Relaxed structures from a DFT study of the reaction SiHCl3(g) → SiHCl2* + Cl* (dissociative adsorption) at the two atoms of one dimer (bare Si and bare Si) on otherwise H-covered Si(001)-2×1, with one P atom just under the site

They can include metastable forms and reference structures, such as a clean host or a free molecule. Learned potentials proposed many of the starting structures, and made any amorphous part.

A slab (Cl3H47PSi112, net moment 1 μB), relaxed in r2SCAN+rVV10 with the first 64 atoms held:
163
Lattice="15.3748 0 0 0 15.3748 0 0 0 27.5" pbc="T T F"
H 1.922 0.789 6
H 5.766 0.789 6
H 9.609 0.789 6
H 13.453 0.789 6
H 1.922 3.055 6
H 5.766 3.055 6
H 9.609 3.055 6
H 13.453 3.055 6
H 1.922 4.633 6
H 5.766 4.633 6
H 9.609 4.633 6
H 13.453 4.633 6
H 1.922 6.899 6
H 5.766 6.899 6
H 9.609 6.899 6
H 13.453 6.899 6
H 1.922 8.476 6
H 5.766 8.476 6
H 9.609 8.476 6
H 13.453 8.476 6
H 1.922 10.742 6
H 5.766 10.742 6
H 9.609 10.742 6
H 13.453 10.742 6
H 1.922 12.32 6
H 5.766 12.32 6
H 9.609 12.32 6
H 13.453 12.32 6
H 1.922 14.586 6
H 5.766 14.586 6
H 9.609 14.586 6
H 13.453 14.586 6
Si 1.922 1.922 6.968
Si 5.766 1.922 6.968
Si 9.609 1.922 6.968
Si 13.453 1.922 6.968
Si 1.922 5.766 6.968
Si 5.766 5.766 6.968
Si 9.609 5.766 6.968
Si 13.453 5.766 6.968
Si 1.922 9.609 6.968
Si 5.766 9.609 6.968
Si 9.609 9.609 6.968
Si 13.453 9.609 6.968
Si 1.922 13.453 6.968
Si 5.766 13.453 6.968
Si 9.609 13.453 6.968
Si 13.453 13.453 6.968
Si 0 1.922 8.327
Si 3.844 1.922 8.327
Si 7.687 1.922 8.327
Si 11.531 1.922 8.327
Si 0 5.766 8.327
Si 3.844 5.766 8.327
Si 7.687 5.766 8.327
Si 11.531 5.766 8.327
Si 0 9.609 8.327
Si 3.844 9.609 8.327
Si 7.687 9.609 8.327
Si 11.531 9.609 8.327
Si 0 13.453 8.327
Si 3.844 13.453 8.327
Si 7.687 13.453 8.327
Si 11.531 13.453 8.327
Si 3.87 -0.002 9.682
Si 7.651 -0.001 9.682
Si 11.562 0 9.686
Si 15.336 0.001 9.686
Si 3.873 3.846 9.682
Si 7.653 3.84 9.67
Si 11.567 3.846 9.685
Si 15.342 3.846 9.687
Si 3.881 7.684 9.687
Si 7.66 7.689 9.679
Si 11.568 7.685 9.686
Si 15.346 7.686 9.687
Si 3.879 11.531 9.686
Si 7.656 11.533 9.683
Si 11.564 11.532 9.687
Si 15.338 11.531 9.687
Si 9.599 3.832 10.945
Si 1.924 3.845 10.962
Si 1.929 7.689 10.963
Si 9.609 7.713 10.958
Si 1.921 11.53 10.957
Si 9.608 11.533 10.956
Si 1.916 15.373 10.959
Si 9.604 15.367 10.956
Si 13.447 0.002 11.134
Si 5.773 3.828 11.113
Si 13.452 3.849 11.133
Si 5.78 7.706 11.125
Si 13.456 7.694 11.129
Si 5.77 11.525 11.126
Si 13.45 11.528 11.135
Si 5.76 15.362 11.119
Si 9.621 5.769 12.238
Si 1.914 1.921 12.274
Si 9.601 1.916 12.263
Si 1.955 5.766 12.28
Si 1.926 9.612 12.279
Si 9.598 9.623 12.286
Si 9.603 13.45 12.277
Si 1.918 13.451 12.275
Si 5.747 1.909 12.512
Si 13.444 1.929 12.537
Si 5.803 5.758 12.496
Si 13.455 5.776 12.531
Si 5.796 9.616 12.543
Si 13.444 9.605 12.545
Si 5.767 13.447 12.528
Si 13.445 13.452 12.536
Si 7.774 1.929 13.739
P 7.84 5.828 13.675
Si 0.106 1.926 13.775
Si 3.727 1.917 13.765
Si 11.401 1.933 13.769
Si 0.128 5.77 13.772
Si 3.783 5.764 13.787
Si 11.405 5.803 13.769
Si 7.815 9.502 13.795
Si 0.112 9.607 13.775
Si 3.752 9.615 13.757
Si 11.408 9.603 13.781
Si 0.106 13.45 13.77
Si 3.733 13.45 13.765
Si 7.794 13.432 13.776
Si 11.41 13.451 13.776
Si 8.361 3.919 14.87
Si 10.603 7.693 14.89
Si 8.393 0.008 14.986
Si 10.801 0.006 14.987
Si 0.73 3.848 14.992
Si 3.142 3.84 14.992
Si 10.77 3.875 14.955
Si 0.76 7.689 14.982
Si 3.165 7.697 14.984
Si 0.722 11.53 14.993
Si 3.131 11.528 14.987
Si 8.388 11.479 14.984
Si 10.797 11.527 14.994
Si 0.716 15.373 14.989
Si 3.124 15.37 14.986
Si 8.201 7.598 15.228
H 7.74 4.104 16.212
H 13.224 6.342 16.336
H 0.184 0 16.383
H 3.663 0.002 16.379
H 7.855 0.023 16.378
H 11.331 0.018 16.382
H 3.675 3.827 16.386
H 0.199 3.855 16.388
H 11.22 3.869 16.378
H 0.27 7.678 16.389
H 3.689 7.701 16.381
H 0.19 11.534 16.387
H 3.67 11.532 16.379
H 7.865 11.516 16.383
H 11.33 11.544 16.388
Cl 13.11 8.982 17.506
Si 13.023 6.954 17.657
Cl 11.222 6.4 18.414
Cl 14.488 6.31 18.912

A slab (Cl3H47PSi112, net moment 1 μB), relaxed in r2SCAN+rVV10 with the first 64 atoms held:
163
Lattice="15.3748 0 0 0 15.3748 0 0 0 27.5" pbc="T T F"
H 1.922 0.789 6
H 5.766 0.789 6
H 9.609 0.789 6
H 13.453 0.789 6
H 1.922 3.055 6
H 5.766 3.055 6
H 9.609 3.055 6
H 13.453 3.055 6
H 1.922 4.633 6
H 5.766 4.633 6
H 9.609 4.633 6
H 13.453 4.633 6
H 1.922 6.899 6
H 5.766 6.899 6
H 9.609 6.899 6
H 13.453 6.899 6
H 1.922 8.476 6
H 5.766 8.476 6
H 9.609 8.476 6
H 13.453 8.476 6
H 1.922 10.742 6
H 5.766 10.742 6
H 9.609 10.742 6
H 13.453 10.742 6
H 1.922 12.32 6
H 5.766 12.32 6
H 9.609 12.32 6
H 13.453 12.32 6
H 1.922 14.586 6
H 5.766 14.586 6
H 9.609 14.586 6
H 13.453 14.586 6
Si 1.922 1.922 6.968
Si 5.766 1.922 6.968
Si 9.609 1.922 6.968
Si 13.453 1.922 6.968
Si 1.922 5.766 6.968
Si 5.766 5.766 6.968
Si 9.609 5.766 6.968
Si 13.453 5.766 6.968
Si 1.922 9.609 6.968
Si 5.766 9.609 6.968
Si 9.609 9.609 6.968
Si 13.453 9.609 6.968
Si 1.922 13.453 6.968
Si 5.766 13.453 6.968
Si 9.609 13.453 6.968
Si 13.453 13.453 6.968
Si 0 1.922 8.327
Si 3.844 1.922 8.327
Si 7.687 1.922 8.327
Si 11.531 1.922 8.327
Si 0 5.766 8.327
Si 3.844 5.766 8.327
Si 7.687 5.766 8.327
Si 11.531 5.766 8.327
Si 0 9.609 8.327
Si 3.844 9.609 8.327
Si 7.687 9.609 8.327
Si 11.531 9.609 8.327
Si 0 13.453 8.327
Si 3.844 13.453 8.327
Si 7.687 13.453 8.327
Si 11.531 13.453 8.327
Si 7.651 0 9.681
Si 11.562 0 9.686
Si 15.335 0.001 9.686
Si 3.874 3.846 9.682
Si 7.654 3.84 9.671
Si 11.567 3.846 9.684
Si 15.343 3.845 9.686
Si 3.881 7.685 9.687
Si 7.662 7.689 9.679
Si 11.568 7.685 9.687
Si 15.346 7.687 9.688
Si 3.877 11.53 9.687
Si 7.654 11.533 9.682
Si 11.564 11.532 9.686
Si 15.338 11.531 9.687
Si 3.87 15.373 9.682
Si 9.601 3.834 10.947
Si 1.925 3.844 10.962
Si 1.929 7.688 10.964
Si 9.61 7.713 10.959
Si 1.92 11.527 10.959
Si 9.607 11.534 10.955
Si 1.916 15.371 10.959
Si 9.604 15.37 10.955
Si 13.447 0.003 11.134
Si 5.774 3.828 11.114
Si 13.453 3.848 11.131
Si 5.78 7.706 11.125
Si 13.456 7.695 11.13
Si 5.769 11.525 11.127
Si 13.45 11.527 11.134
Si 5.76 15.362 11.117
Si 9.626 5.771 12.242
Si 1.914 1.919 12.273
Si 9.602 1.918 12.265
Si 1.957 5.765 12.278
Si 1.923 9.609 12.282
Si 9.597 9.626 12.286
Si 1.916 13.449 12.275
Si 9.6 13.452 12.273
Si 5.747 1.909 12.511
Si 13.444 1.93 12.538
Si 5.804 5.759 12.497
Si 13.459 5.773 12.529
Si 5.793 9.614 12.544
Si 13.445 9.607 12.546
Si 5.764 13.447 12.527
Si 13.445 13.452 12.534
Si 7.774 1.93 13.739
P 7.842 5.829 13.677
Si 0.107 1.924 13.774
Si 3.728 1.915 13.764
Si 11.401 1.934 13.773
Si 0.131 5.768 13.768
Si 3.783 5.764 13.788
Si 11.415 5.799 13.773
Si 7.814 9.502 13.795
Si 0.111 9.602 13.782
Si 3.749 9.612 13.761
Si 11.408 9.608 13.779
Si 0.105 13.448 13.771
Si 3.732 13.449 13.764
Si 7.791 13.435 13.774
Si 11.408 13.455 13.769
Si 8.36 3.92 14.871
Si 10.611 7.691 14.878
Si 8.392 0.009 14.985
Si 10.8 0.006 14.986
Si 0.732 3.846 14.988
Si 3.143 3.838 14.99
Si 10.768 3.877 14.962
Si 0.751 7.68 14.993
Si 3.158 7.694 14.989
Si 0.721 11.528 14.994
Si 3.13 11.527 14.987
Si 8.383 11.481 14.981
Si 10.791 11.535 14.987
Si 0.715 15.372 14.988
Si 3.124 15.369 14.986
Si 8.21 7.598 15.228
H 7.737 4.105 16.212
H 0.183 -0.001 16.383
H 3.662 0.001 16.378
H 7.854 0.023 16.378
H 11.33 0.012 16.382
H 3.676 3.825 16.384
H 0.203 3.852 16.384
H 11.213 3.876 16.386
H 0.244 7.654 16.394
H 3.688 7.697 16.384
H 0.191 11.534 16.389
H 3.668 11.532 16.379
H 7.867 11.517 16.383
H 11.319 11.572 16.382
Cl 13.221 9.209 17.319
H 10.336 9.254 17.535
Si 11.488 8.745 18.286
Cl 11.354 6.729 18.503
Cl 11.522 9.612 20.124
